Relaxed surfaces of MnTiH (Pmma)

Miller indices refer to the conventional cell with roughly a = 9.1 Å, b = 2.9 Å, c = 4.7 Å. A slab's termination, or an adsorbate's site, needn't be the most stable one. Unless it was free, the lattice is the bulk crystal's, which may come from another functional.

A (210) slab (40 H, 40 Mn and 40 Ti atoms), relaxed in r2SCAN with the first 48 atoms held:
120
Lattice="9.58 0 0 0 10.8412 0 0 0 26.3521" pbc="T T F"
H 3.247 2.166 11.019
H 8.037 2.166 11.019
H 1.543 7.587 11.019
H 6.333 7.587 11.019
Mn 1.693 1.191 11.639
Mn 6.483 1.191 11.639
Ti 2.395 3.902 11.639
Ti 7.185 3.902 11.639
Mn 3.097 6.612 11.639
Mn 7.887 6.612 11.639
Ti 2.395 9.322 11.639
Ti 7.185 9.322 11.639
H 3.247 0.216 12.259
H 8.037 0.216 12.259
H 1.543 5.637 12.259
H 6.333 5.637 12.259
Ti 4.283 1.972 12.866
Ti 9.073 1.972 12.866
Mn 0 4.682 12.866
Mn 4.79 4.682 12.866
Ti 0.507 7.392 12.866
Ti 5.297 7.392 12.866
Mn 0 10.103 12.866
Mn 4.79 10.103 12.866
H 3.247 3.727 13.473
H 8.037 3.727 13.473
H 1.543 9.148 13.473
H 6.333 9.148 13.473
Ti 2.395 0.042 14.093
Ti 7.185 0.042 14.093
Mn 1.693 2.752 14.093
Mn 6.483 2.752 14.093
Ti 2.395 5.462 14.093
Ti 7.185 5.462 14.093
Mn 3.097 8.173 14.093
Mn 7.887 8.173 14.093
H 3.247 1.777 14.713
H 8.037 1.777 14.713
H 1.543 7.198 14.713
H 6.333 7.198 14.713
Mn 0 0.822 15.32
Mn 4.79 0.822 15.32
Ti 4.283 3.532 15.32
Ti 9.073 3.532 15.32
Mn 0 6.243 15.32
Mn 4.79 6.243 15.32
Ti 0.507 8.953 15.32
Ti 5.297 8.953 15.32
H 1.487 2.656 7.423
H 6.277 2.656 7.423
H 3.303 8.076 7.423
H 8.093 8.076 7.423
Mn 0.184 1.543 8.075
Mn 4.974 1.543 8.075
Ti 0.503 4.22 8.121
Ti 5.293 4.22 8.121
Mn 4.606 6.964 8.075
Mn 9.396 6.964 8.075
Ti 4.287 9.641 8.121
Ti 9.077 9.641 8.121
H 3.25 0.594 8.584
H 8.04 0.594 8.584
H 1.54 6.015 8.584
H 6.33 6.015 8.584
Ti 2.42 2.362 9.131
Ti 7.21 2.362 9.131
Ti 2.37 7.783 9.131
Ti 7.16 7.783 9.131
Mn 3.106 5.088 9.301
Mn 7.896 5.088 9.301
Mn 1.684 10.508 9.301
Mn 6.474 10.508 9.301
H 1.571 4.087 9.807
H 6.361 4.087 9.807
H 3.219 9.508 9.807
H 8.009 9.508 9.807
Ti 4.182 0.401 10.347
Ti 8.972 0.401 10.347
Ti 0.608 5.822 10.347
Ti 5.398 5.822 10.347
Mn 4.776 3.13 10.418
Mn 9.566 3.13 10.418
Mn 0.014 8.551 10.418
Mn 4.804 8.551 10.418
H 3.253 5.277 15.961
H 8.043 5.277 15.961
H 1.537 10.698 15.961
H 6.327 10.698 15.961
Ti 2.378 1.601 16.575
Ti 7.168 1.601 16.575
Mn 1.67 4.325 16.581
Mn 6.46 4.325 16.581
Ti 2.412 7.022 16.575
Ti 7.202 7.022 16.575
Mn 3.12 9.746 16.581
Mn 7.91 9.746 16.581
H 3.222 3.339 17.158
H 8.012 3.339 17.158
H 1.568 8.759 17.158
H 6.358 8.759 17.158
Mn 4.732 2.316 17.727
Mn 9.522 2.316 17.727
Mn 0.058 7.737 17.727
Mn 4.848 7.737 17.727
Ti 4.247 5.089 17.823
Ti 9.037 5.089 17.823
Ti 0.543 10.509 17.823
Ti 5.333 10.509 17.823
H 1.452 1.394 18.323
H 6.242 1.394 18.323
H 3.338 6.815 18.323
H 8.128 6.815 18.323
Mn 3.073 0.487 18.917
Mn 7.863 0.487 18.917
Ti 2.105 3.274 18.859
Ti 6.895 3.274 18.859
Mn 1.717 5.908 18.917
Mn 6.508 5.908 18.917
Ti 2.685 8.695 18.859
Ti 7.475 8.695 18.859
